Relaxed surfaces of Ba6PtGeBi (P-6)

Miller indices refer to the conventional cell with roughly a = 9.0 Å, c = 5.1 Å. A slab's termination, or an adsorbate's site, needn't be the most stable one. Unless it was free, the lattice is the bulk crystal's, which may come from another functional.

A (10-10) slab (24 Ba, 4 Bi, 4 Ge and 4 Pt atoms), relaxed in r2SCAN with the first 18 atoms held:
36
Lattice="5.0497 0 0 0 17.9038 0 0 0 31.4303" pbc="T T F"
Ba 2.525 2.711 12.408
Ba 2.525 11.663 12.408
Bi 0 0 13.068
Bi 0 8.952 13.068
Ba 0 5.484 13.657
Ba 0 14.436 13.657
Pt 2.525 4.476 15.653
Ba 2.525 8.168 15.747
Pt 2.525 13.428 15.653
Ba 2.525 17.12 15.747
Ba 0 2.244 15.778
Ba 0 11.196 15.778
Ba 0 5.7 17.523
Ba 0 14.652 17.523
Ge 0 0 18.237
Ge 0 8.952 18.237
Ba 2.525 2.549 18.803
Ba 2.525 11.5 18.803
Ba 0 15.163 7.928
Ba 2.525 4.391 8.451
Pt 2.525 17.154 8.503
Ba 0 10.49 9.433
Ba 0 0.991 9.522
Ge 0 4.471 10.528
Ge 0 13.425 10.68
Ba 2.525 15.81 11.08
Ba 2.525 7.175 11.174
Ba 2.525 7.14 20.139
Ba 2.525 16.042 20.186
Bi 0 13.537 20.834
Bi 0 4.508 20.966
Ba 0 1.008 21.26
Ba 0 10.235 21.644
Pt 2.525 17.801 22.697
Ba 2.525 3.2 23.338
Ba 0 15.981 23.691

A (11-20) slab (18 Ba, 3 Bi, 3 Ge and 3 Pt atoms), relaxed in r2SCAN with the first 9 atoms held:
27
Lattice="5.0497 0 0 0 15.5052 0 0 0 28.2084" pbc="T T F"
Ba 0 1.87 12.376
Ba 0 13.51 12.593
Pt 2.525 0 13.6
Bi 0 5.168 13.6
Ge 0 10.337 13.6
Ba 2.525 7.847 14.385
Ba 2.525 12.261 15.365
Ba 2.525 3.15 15.528
Ba 0 0.125 15.832
Ba 0 5.131 7.329
Ba 0 9.686 7.779
Ba 2.525 0.214 9.044
Bi 0 12.969 9.22
Pt 2.525 8.198 9.314
Ge 0 2.741 9.366
Ba 2.525 4.599 10.643
Ba 2.525 10.996 10.897
Ba 0 7.839 11.226
Ba 0 9.66 17.027
Ba 0 5.698 17.117
Ge 0 2.545 18.102
Bi 0 13.063 18.171
Pt 2.525 8.379 18.476
Ba 2.525 0.133 18.911
Ba 2.525 3.991 19.84
Ba 2.525 11.321 19.941
Ba 0 7.798 20.465

A (12-30) slab (24 Ba, 4 Bi, 4 Ge and 4 Pt atoms), relaxed in r2SCAN with the first 11 atoms held:
36
Lattice="5.0497 0 0 0 23.6845 0 0 0 28.4922" pbc="T T F"
Pt 2.525 1.692 12.386
Ge 0 20.301 13.363
Ba 2.525 5.149 13.683
Ba 0 11.756 13.76
Bi 0 15.226 14.34
Ba 0 2.236 14.554
Ba 2.525 18.004 14.603
Ba 0 8 14.704
Ba 2.525 22.524 14.732
Pt 2.525 10.151 15.316
Ge 0 5.075 16.293
Ba 2.525 23.606 7.785
Ba 0 13.231 7.91
Ba 0 17.934 7.851
Bi 0 21.441 8.454
Pt 2.525 17.181 9.748
Ba 0 3.445 10.507
Ge 0 11.836 10.628
Ba 2.525 20.194 10.736
Ba 2.525 9.382 10.835
Ba 2.525 14.057 11.283
Ba 0 23.298 11.534
Bi 0 6.73 11.587
Ba 0 17.309 11.619
Ba 2.525 13.303 16.332
Ba 0 20.237 16.838
Bi 0 0.125 17.366
Ba 2.525 2.791 17.62
Ba 0 16.325 17.626
Ba 2.525 6.67 17.761
Ba 0 10.386 17.776
Pt 2.525 19.149 18.372
Ge 0 13.381 18.717
Ba 2.525 22.303 19.41
Ba 0 18.715 20.523
Ba 2.525 14.075 20.552
